Relaxed structures from a DFT study of CHC adsorbed on Si-terminated ZrSi2(021) (axes c < a < b)

They can include metastable forms and reference structures, such as a clean host or a free molecule. Learned potentials proposed many of the starting structures, and made any amorphous part.

A slab (C2HSi36Zr18), relaxed in rev-vdW-DF2 with the first 30 atoms held:
57
Lattice="9.9472 0 0 -3.7619 9.2084 0 0 0 25" pbc="T T F"
Si 2.498 0.55 6
Si 4.559 3.619 6
Si 6.621 6.689 6
Si 7.399 1.712 6.352
Si -0.487 4.781 6.352
Si 1.575 7.851 6.352
Zr 9.669 0.187 7.045
Zr 1.783 3.256 7.045
Zr 3.845 6.326 7.045
Zr 4.782 1.242 7.301
Zr 6.844 4.311 7.301
Zr -1.041 7.381 7.301
Si -0.833 2.787 7.994
Si 1.229 5.856 7.994
Si 3.291 8.926 7.994
Si 2.007 0.879 8.345
Si 4.068 3.949 8.345
Si 6.13 7.018 8.345
Si 5.917 2.707 9.291
Si -1.969 5.777 9.291
Si 0.093 8.846 9.291
Si 8.756 0.8 9.642
Si 0.871 3.869 9.642
Si 2.932 6.939 9.642
Zr 3.141 2.345 10.335
Zr 5.202 5.414 10.335
Zr -2.683 8.484 10.335
Zr 6.14 0.33 10.591
Zr 8.202 3.4 10.591
Zr 0.316 6.469 10.591
Si 0.51 1.878 11.256
Si 2.577 4.941 11.293
Si 4.634 8.023 11.274
Si 3.324 0.002 11.663
Si 5.423 3.04 11.653
Si -2.498 6.133 11.656
Si -0.688 4.905 12.585
Si 1.389 7.989 12.588
Si 7.222 1.839 12.657
Si 2.256 2.939 12.982
Si 4.318 6.04 12.977
Si -3.566 9.075 12.975
Zr -1.278 7.538 13.642
Zr 4.547 1.419 13.652
Zr 6.591 4.44 13.689
Zr -0.344 2.506 13.818
Zr 1.61 5.62 13.846
Zr 3.731 8.621 13.865
Si 1.804 0.979 14.492
Si 5.959 7.166 14.511
Si 3.708 4.187 14.589
Si -0.877 5.015 14.923
Si 1.194 8.134 14.934
Si 7.254 1.818 15.127
C 5.046 3.158 15.17
C 6.234 3.165 15.884
H 6.494 3.827 16.722

A slab (C2HSi36Zr18), relaxed in rev-vdW-DF2 with the first 30 atoms held:
57
Lattice="9.9472 0 0 -3.7619 9.2084 0 0 0 25" pbc="T T F"
Si 2.498 0.55 6
Si 4.559 3.619 6
Si 6.621 6.689 6
Si 7.399 1.712 6.352
Si -0.487 4.781 6.352
Si 1.575 7.851 6.352
Zr 9.669 0.187 7.045
Zr 1.783 3.256 7.045
Zr 3.845 6.326 7.045
Zr 4.782 1.242 7.301
Zr 6.844 4.311 7.301
Zr -1.041 7.381 7.301
Si -0.833 2.787 7.994
Si 1.229 5.856 7.994
Si 3.291 8.926 7.994
Si 2.007 0.879 8.345
Si 4.068 3.949 8.345
Si 6.13 7.018 8.345
Si 5.917 2.707 9.291
Si -1.969 5.777 9.291
Si 0.093 8.846 9.291
Si 8.756 0.8 9.642
Si 0.871 3.869 9.642
Si 2.932 6.939 9.642
Zr 3.141 2.345 10.335
Zr 5.202 5.414 10.335
Zr -2.683 8.484 10.335
Zr 6.14 0.33 10.591
Zr 8.202 3.4 10.591
Zr 0.316 6.469 10.591
Si 0.507 1.883 11.267
Si 2.58 4.95 11.3
Si 4.637 8.026 11.261
Si 3.32 0.004 11.663
Si 5.425 3.041 11.665
Si -2.498 6.124 11.661
Si 7.262 1.798 12.602
Si -0.694 4.899 12.591
Si 1.386 7.997 12.581
Si 2.247 2.906 13.009
Si 4.316 6.043 12.955
Si -3.561 9.09 12.988
Zr -1.273 7.553 13.647
Zr 4.583 1.416 13.66
Zr 6.569 4.438 13.684
Zr -0.361 2.51 13.847
Zr 1.589 5.619 13.83
Zr 3.722 8.601 13.84
Si 1.812 0.975 14.528
Si 3.776 4.205 14.45
Si 5.961 7.166 14.492
Si -0.887 5.025 14.938
Si 1.207 8.118 14.927
Si 7.169 1.811 15.107
C 5.726 2.832 15.312
C 5.053 3.937 15.773
H 5.21 4.46 16.725

A slab (C2HSi36Zr18), relaxed in rev-vdW-DF2 with the first 30 atoms held:
57
Lattice="9.9472 0 0 -3.7619 9.2084 0 0 0 25" pbc="T T F"
Si 2.498 0.55 6
Si 4.559 3.619 6
Si 6.621 6.689 6
Si 7.399 1.712 6.352
Si -0.487 4.781 6.352
Si 1.575 7.851 6.352
Zr 9.669 0.187 7.045
Zr 1.783 3.256 7.045
Zr 3.845 6.326 7.045
Zr 4.782 1.242 7.301
Zr 6.844 4.311 7.301
Zr -1.041 7.381 7.301
Si -0.833 2.787 7.994
Si 1.229 5.856 7.994
Si 3.291 8.926 7.994
Si 2.007 0.879 8.345
Si 4.068 3.949 8.345
Si 6.13 7.018 8.345
Si 5.917 2.707 9.291
Si -1.969 5.777 9.291
Si 0.093 8.846 9.291
Si 8.756 0.8 9.642
Si 0.871 3.869 9.642
Si 2.932 6.939 9.642
Zr 3.141 2.345 10.335
Zr 5.202 5.414 10.335
Zr -2.683 8.484 10.335
Zr 6.14 0.33 10.591
Zr 8.202 3.4 10.591
Zr 0.316 6.469 10.591
Si 0.515 1.89 11.277
Si 2.569 4.948 11.277
Si 4.636 8.022 11.295
Si -2.46 6.106 11.64
Si 5.405 3.037 11.653
Si -0.406 9.195 11.653
Si 7.235 1.805 12.594
Si -0.648 4.89 12.589
Si 1.427 7.967 12.594
Si 2.273 2.927 13.007
Si 4.3 5.965 12.982
Si -3.534 9.111 12.982
Zr 4.569 1.385 13.646
Zr 6.63 4.422 13.612
Zr -1.225 7.537 13.612
Zr -0.387 2.495 13.863
Zr 1.668 5.554 13.863
Zr 3.763 8.609 13.94
Si 6.092 7.044 14.394
Si 1.831 1.013 14.556
Si 3.878 4.061 14.556
Si 7.029 1.969 14.931
Si -0.863 5.034 14.925
Si 1.197 8.096 14.932
C 5.106 7.706 15.747
C 4.174 8.333 16.32
H 3.681 8.664 17.222

A slab (C2HSi36Zr18), relaxed in rev-vdW-DF2 with the first 30 atoms held:
57
Lattice="9.9472 0 0 -3.7619 9.2084 0 0 0 25" pbc="T T F"
Si 2.498 0.55 6
Si 4.559 3.619 6
Si 6.621 6.689 6
Si 7.399 1.712 6.352
Si -0.487 4.781 6.352
Si 1.575 7.851 6.352
Zr 9.669 0.187 7.045
Zr 1.783 3.256 7.045
Zr 3.845 6.326 7.045
Zr 4.782 1.242 7.301
Zr 6.844 4.311 7.301
Zr -1.041 7.381 7.301
Si -0.833 2.787 7.994
Si 1.229 5.856 7.994
Si 3.291 8.926 7.994
Si 2.007 0.879 8.345
Si 4.068 3.949 8.345
Si 6.13 7.018 8.345
Si 5.917 2.707 9.291
Si -1.969 5.777 9.291
Si 0.093 8.846 9.291
Si 8.756 0.8 9.642
Si 0.871 3.869 9.642
Si 2.932 6.939 9.642
Zr 3.141 2.345 10.335
Zr 5.202 5.414 10.335
Zr -2.683 8.484 10.335
Zr 6.14 0.33 10.591
Zr 8.202 3.4 10.591
Zr 0.316 6.469 10.591
Si 0.515 1.869 11.218
Si 2.588 4.969 11.265
Si 4.647 8.031 11.294
Si 5.368 3.075 11.671
Si -2.486 6.138 11.707
Si -0.411 9.173 11.669
Si 7.167 1.824 12.576
Si -0.67 4.926 12.616
Si 1.398 7.941 12.624
Si 2.27 2.959 12.866
Si 4.329 6.024 13
Si -3.567 9.089 13.07
Zr 4.559 1.399 13.64
Zr -0.427 2.514 13.702
Zr 6.6 4.461 13.679
Zr -1.268 7.542 13.734
Zr 1.661 5.46 13.87
Zr 3.716 8.635 13.878
Si 3.93 4.076 14.466
Si 1.88 1.256 14.595
Si 5.919 7.152 14.556
Si 7.041 1.978 14.913
Si 1.203 8.055 14.964
Si -0.855 4.967 15.135
C 0.648 3.84 15.298
C 0.903 2.514 15.705
H 0.436 2.094 16.608

A slab (C2HSi36Zr18), relaxed in rev-vdW-DF2 with the first 30 atoms held:
57
Lattice="9.9472 0 0 -3.7619 9.2084 0 0 0 25" pbc="T T F"
Si 2.498 0.55 6
Si 4.559 3.619 6
Si 6.621 6.689 6
Si 7.399 1.712 6.352
Si -0.487 4.781 6.352
Si 1.575 7.851 6.352
Zr 9.669 0.187 7.045
Zr 1.783 3.256 7.045
Zr 3.845 6.326 7.045
Zr 4.782 1.242 7.301
Zr 6.844 4.311 7.301
Zr -1.041 7.381 7.301
Si -0.833 2.787 7.994
Si 1.229 5.856 7.994
Si 3.291 8.926 7.994
Si 2.007 0.879 8.345
Si 4.068 3.949 8.345
Si 6.13 7.018 8.345
Si 5.917 2.707 9.291
Si -1.969 5.777 9.291
Si 0.093 8.846 9.291
Si 8.756 0.8 9.642
Si 0.871 3.869 9.642
Si 2.932 6.939 9.642
Zr 3.141 2.345 10.335
Zr 5.202 5.414 10.335
Zr -2.683 8.484 10.335
Zr 6.14 0.33 10.591
Zr 8.202 3.4 10.591
Zr 0.316 6.469 10.591
Si 0.514 1.871 11.274
Si 2.574 4.957 11.269
Si 4.642 8.02 11.276
Si 5.402 3.057 11.649
Si -2.485 6.126 11.669
Si -0.425 9.195 11.65
Si 7.23 1.824 12.58
Si -0.66 4.871 12.599
Si 1.388 7.996 12.644
Si 2.255 2.941 12.99
Si 4.324 5.997 13.009
Si -3.546 9.056 13.033
Zr 4.537 1.441 13.59
Zr 6.584 4.461 13.632
Zr -1.27 7.55 13.642
Zr 3.746 8.628 13.849
Zr -0.398 2.478 13.851
Zr 1.661 5.563 13.873
Si 1.829 1.025 14.529
Si 3.858 4.07 14.524
Si 5.945 7.126 14.54
Si 6.993 1.953 14.917
Si -0.909 4.884 15.038
Si 1.444 8.15 15.13
C 0.015 6.444 15.395
C -0.127 7.681 15.983
H -0.82 8.067 16.734
